Relaxed structures: P4/nmm LaOCl(001) on P-3m1 Ba5Nb4O15(0001)

5 cells of LaOCl(001) on 3 of Ba5Nb4O15(0001), with [110] along [11-20]; the film is strained by +3.8% and −0.1% in the plane and −1.8% along its normal. The learned potential PET-MAD placed the film on the substrate, for up to three pairs of terminations. DFT then relaxed up to 6 Å on each side of the interface, with the rest of the substrate held and the rest of the film rigid, and the same atoms of each slab alone.

The interface (30 Ba, 30 Cl, 30 La, 24 Nb and 120 O atoms), relaxed in r2SCAN+rVV10:
234
Lattice="5.789 0 0 -2.8945 15.0403 0 0 0 56" pbc="T T F"
Ba 0.001 3.347 6.519
Ba 2.896 8.36 6.519
Ba 0.001 13.374 6.519
O 1.411 0.825 6.774
O 4.366 0.81 6.778
O 2.9 3.378 6.779
O 1.471 5.823 6.778
O 4.305 5.839 6.774
O 0.005 8.391 6.779
O -1.423 10.836 6.778
O 1.411 10.852 6.774
O 2.9 13.405 6.779
Nb 0 0.001 7.593
Nb 2.894 5.015 7.593
Nb -0.001 10.028 7.593
Ba 2.894 1.672 8.834
Ba -0.001 6.685 8.834
Ba 2.894 11.698 8.834
O -0.002 1.716 9.088
O 1.41 4.155 9.089
O 4.381 4.158 9.086
O 2.893 6.729 9.088
O -1.484 9.168 9.089
O 1.487 9.171 9.086
O -0.002 11.743 9.088
O -1.408 14.184 9.086
O 1.411 14.182 9.089
Nb 0 3.344 10.133
Nb 2.895 8.357 10.133
Nb 0 13.371 10.133
Ba 0 0 11.364
O 2.894 0 11.364
O 1.447 2.507 11.364
O 4.342 2.507 11.364
O 0 5.013 11.364
Ba 2.894 5.013 11.364
O -1.447 7.52 11.364
O 1.447 7.52 11.364
Ba 0 10.027 11.364
O 2.895 10.027 11.364
O -1.447 12.534 11.364
O 1.447 12.534 11.364
Nb 2.894 1.671 12.603
Nb 0 6.685 12.603
Nb 2.894 11.698 12.603
O 1.469 0.848 13.626
O 4.32 0.848 13.626
O 2.894 3.317 13.626
O 1.426 5.861 13.626
O 4.363 5.861 13.626
O 0 8.331 13.626
O -1.469 10.875 13.626
O 1.469 10.875 13.626
O 2.894 13.344 13.626
Ba 0 3.342 13.821
Ba 2.894 8.356 13.821
Ba 0 13.369 13.821
Nb 0 0 15.098
Nb 2.894 5.013 15.098
Nb 0 10.027 15.098
O 0 1.647 15.925
O 1.469 4.19 15.925
O 4.321 4.19 15.925
O 2.894 6.66 15.925
O -1.426 9.204 15.925
O 1.426 9.204 15.925
O 0 11.673 15.925
O -1.469 14.217 15.925
O 1.469 14.217 15.925
Ba 2.894 1.671 16.403
Ba 0 6.685 16.403
Ba 2.894 11.698 16.403
Ba 0 3.342 18.079
Ba 2.894 8.356 18.079
Ba 0 13.369 18.079
O 1.426 0.823 18.557
O 4.363 0.823 18.557
O 2.894 3.367 18.557
O 1.468 5.837 18.557
O 4.321 5.837 18.557
O 0 8.38 18.557
O -1.426 10.85 18.557
O 1.426 10.85 18.557
O 2.894 13.394 18.557
Nb 0 0 19.384
Nb 2.894 5.013 19.384
Nb 0 10.027 19.384
Ba 2.894 1.671 20.661
Ba 0 6.685 20.661
Ba 2.894 11.698 20.661
O 0 1.696 20.855
O 1.426 4.165 20.855
O 4.363 4.165 20.855
O 2.894 6.709 20.855
O -1.469 9.179 20.855
O 1.469 9.179 20.855
O 0 11.723 20.855
O -1.426 14.192 20.855
O 1.426 14.192 20.855
Nb 0 3.342 21.879
Nb 2.894 8.356 21.879
Nb 0 13.369 21.879
Ba 0 0 23.117
O 2.894 0 23.117
O 1.447 2.507 23.117
O 4.342 2.507 23.117
O 0 5.013 23.117
Ba 2.894 5.013 23.117
O -1.447 7.52 23.117
O 1.447 7.52 23.117
Ba 0 10.027 23.117
O 2.895 10.027 23.117
O -1.447 12.534 23.117
O 1.447 12.534 23.117
Nb 2.892 1.671 24.33
Nb -0.001 6.694 24.344
Nb 2.9 11.691 24.349
O 1.488 0.839 25.362
O 4.314 0.882 25.421
O 2.88 3.3 25.384
O 4.397 5.827 25.401
O 1.434 5.914 25.38
O -0.064 8.317 25.398
O 1.521 10.835 25.417
O -1.443 10.926 25.377
O 2.851 13.329 25.389
Ba 0.006 3.342 25.617
Ba 0.021 13.357 25.623
Ba 2.875 8.361 25.667
Nb 0.018 0.015 26.872
Nb 2.914 5.01 26.87
Nb -0.029 10.02 26.907
O 1.414 4.293 27.625
O -1.481 14.146 27.618
O 0.183 1.634 27.708
O 4.241 4.09 27.746
O 3.004 6.632 27.71
O -1.566 9.433 27.707
O 0.159 11.655 27.707
O 1.242 9.008 27.75
O 1.491 14.314 27.77
Ba 2.92 1.662 27.892
Ba 2.886 11.777 27.948
Ba 0.019 6.609 27.952
Cl 4.259 1.691 30.838
Cl 1.42 4.786 30.825
Cl -1.325 7.64 30.813
Cl 1.563 10.785 30.825
Cl -1.484 13.647 30.819
La 1.436 1.7 32.198
La 4.356 4.717 32.161
La 1.495 7.709 32.17
La -1.402 10.732 32.176
La 1.46 13.722 32.157
O -0.003 0.197 33.344
O 2.891 0.19 33.348
O -0.002 3.199 33.346
O 2.893 3.205 33.348
O 0.051 9.222 33.337
O 2.946 9.213 33.337
O 0.029 6.212 33.369
O 2.928 6.215 33.353
O 0.032 12.223 33.354
O 2.922 12.224 33.37
La 4.338 1.698 34.525
La 1.463 4.713 34.524
La -1.406 7.717 34.524
La 1.488 10.72 34.525
La -1.433 13.727 34.524
Cl 1.47 1.697 35.843
Cl 4.365 4.705 35.843
Cl 1.47 7.713 35.843
Cl -1.424 10.722 35.843
Cl 1.47 13.73 35.843
Cl 4.365 1.7 37.624
Cl 1.471 4.708 37.624
Cl -1.424 7.716 37.624
Cl 1.471 10.724 37.624
Cl -1.424 13.732 37.624
La 1.469 1.7 38.939
La 4.363 4.708 38.939
La 1.469 7.717 38.939
La -1.426 10.725 38.939
La 1.469 13.733 38.939
O 0.021 0.196 40.116
O 2.915 0.196 40.116
O 0.021 3.203 40.116
O 2.915 3.204 40.116
O 0.021 6.212 40.116
O 2.915 6.212 40.116
O 0.021 9.22 40.116
O 2.915 9.22 40.116
O 0.021 12.228 40.116
O 2.915 12.228 40.116
La 4.364 1.701 41.292
La 1.469 4.709 41.292
La -1.425 7.718 41.292
La 1.469 10.725 41.292
La -1.425 13.734 41.292
Cl 1.47 1.697 42.608
Cl 4.365 4.705 42.608
Cl 1.47 7.713 42.608
Cl -1.424 10.722 42.608
Cl 1.47 13.73 42.608
Cl 4.365 1.7 44.388
Cl 1.471 4.708 44.388
Cl -1.424 7.716 44.388
Cl 1.471 10.724 44.388
Cl -1.424 13.732 44.388
La 1.473 1.702 45.728
La 4.367 4.71 45.728
La 1.473 7.718 45.728
La -1.422 10.726 45.728
La 1.473 13.734 45.728
O 0.027 0.197 46.895
O 2.921 0.194 46.898
O 0.027 3.203 46.898
O 2.922 3.205 46.895
O 0.027 6.213 46.895
O 2.921 6.21 46.898
O 0.027 9.219 46.898
O 2.922 9.221 46.895
O 0.027 12.229 46.895
O 2.921 12.227 46.898
La 4.369 1.703 48.072
La 1.474 4.711 48.072
La -1.42 7.719 48.072
La 1.474 10.727 48.072
La -1.42 13.736 48.072
Cl 1.473 1.694 49.467
Cl 4.367 4.702 49.467
Cl 1.473 7.71 49.467
Cl -1.422 10.719 49.467
Cl 1.473 13.726 49.467

The strained slab of P4/nmm LaOCl(001) alone (30 Cl, 30 La and 30 O atoms), relaxed in r2SCAN+rVV10:
90
Lattice="5.789 0 0 -2.8945 15.0403 0 0 0 32" pbc="T T F"
Cl 4.377 1.691 6.675
Cl 1.482 4.699 6.675
Cl -1.412 7.708 6.675
Cl 1.482 10.714 6.675
Cl -1.413 13.725 6.675
La 1.482 1.698 8.054
La 4.377 4.706 8.054
La 1.482 7.715 8.053
La -1.412 10.722 8.053
La 1.482 13.731 8.054
O 0.035 0.192 9.231
O 2.929 0.192 9.231
O 0.035 3.2 9.231
O 2.93 3.2 9.232
O 0.035 6.208 9.231
O 2.929 6.208 9.231
O 0.035 9.216 9.231
O 2.929 9.216 9.231
O 0.035 12.224 9.231
O 2.929 12.224 9.231
La 4.376 1.697 10.408
La 1.482 4.705 10.407
La -1.413 7.713 10.408
La 1.482 10.721 10.408
La -1.413 13.729 10.408
Cl 1.481 1.694 11.729
Cl 4.376 4.703 11.729
Cl 1.481 7.711 11.729
Cl -1.413 10.719 11.729
Cl 1.481 13.727 11.729
Cl 4.376 1.697 13.509
Cl 1.482 4.705 13.509
Cl -1.413 7.713 13.509
Cl 1.482 10.721 13.509
Cl -1.413 13.729 13.509
La 1.48 1.698 14.825
La 4.375 4.706 14.825
La 1.48 7.714 14.825
La -1.415 10.722 14.825
La 1.48 13.73 14.825
O 0.032 0.193 16.001
O 2.926 0.193 16.002
O 0.032 3.201 16.002
O 2.926 3.201 16.001
O 0.032 6.209 16.001
O 2.926 6.209 16.002
O 0.032 9.217 16.002
O 2.926 9.217 16.001
O 0.032 12.225 16.001
O 2.926 12.225 16.002
La 4.375 1.699 17.177
La 1.48 4.707 17.177
La -1.414 7.715 17.177
La 1.48 10.723 17.177
La -1.414 13.731 17.177
Cl 1.481 1.694 18.494
Cl 4.376 4.703 18.494
Cl 1.481 7.711 18.494
Cl -1.413 10.719 18.494
Cl 1.481 13.727 18.494
Cl 4.376 1.697 20.274
Cl 1.482 4.705 20.274
Cl -1.413 7.713 20.274
Cl 1.482 10.721 20.274
Cl -1.413 13.729 20.274
La 1.484 1.699 21.613
La 4.378 4.707 21.613
La 1.484 7.715 21.613
La -1.411 10.723 21.613
La 1.484 13.731 21.613
O 0.038 0.194 22.781
O 2.932 0.192 22.784
O 0.038 3.2 22.784
O 2.933 3.202 22.781
O 0.038 6.21 22.781
O 2.932 6.208 22.784
O 0.038 9.216 22.784
O 2.933 9.218 22.781
O 0.039 12.226 22.781
O 2.933 12.224 22.784
La 4.38 1.7 23.958
La 1.485 4.709 23.958
La -1.409 7.717 23.958
La 1.485 10.725 23.958
La -1.409 13.733 23.958
Cl 1.484 1.692 25.352
Cl 4.378 4.7 25.352
Cl 1.484 7.708 25.352
Cl -1.411 10.716 25.352
Cl 1.484 13.724 25.352
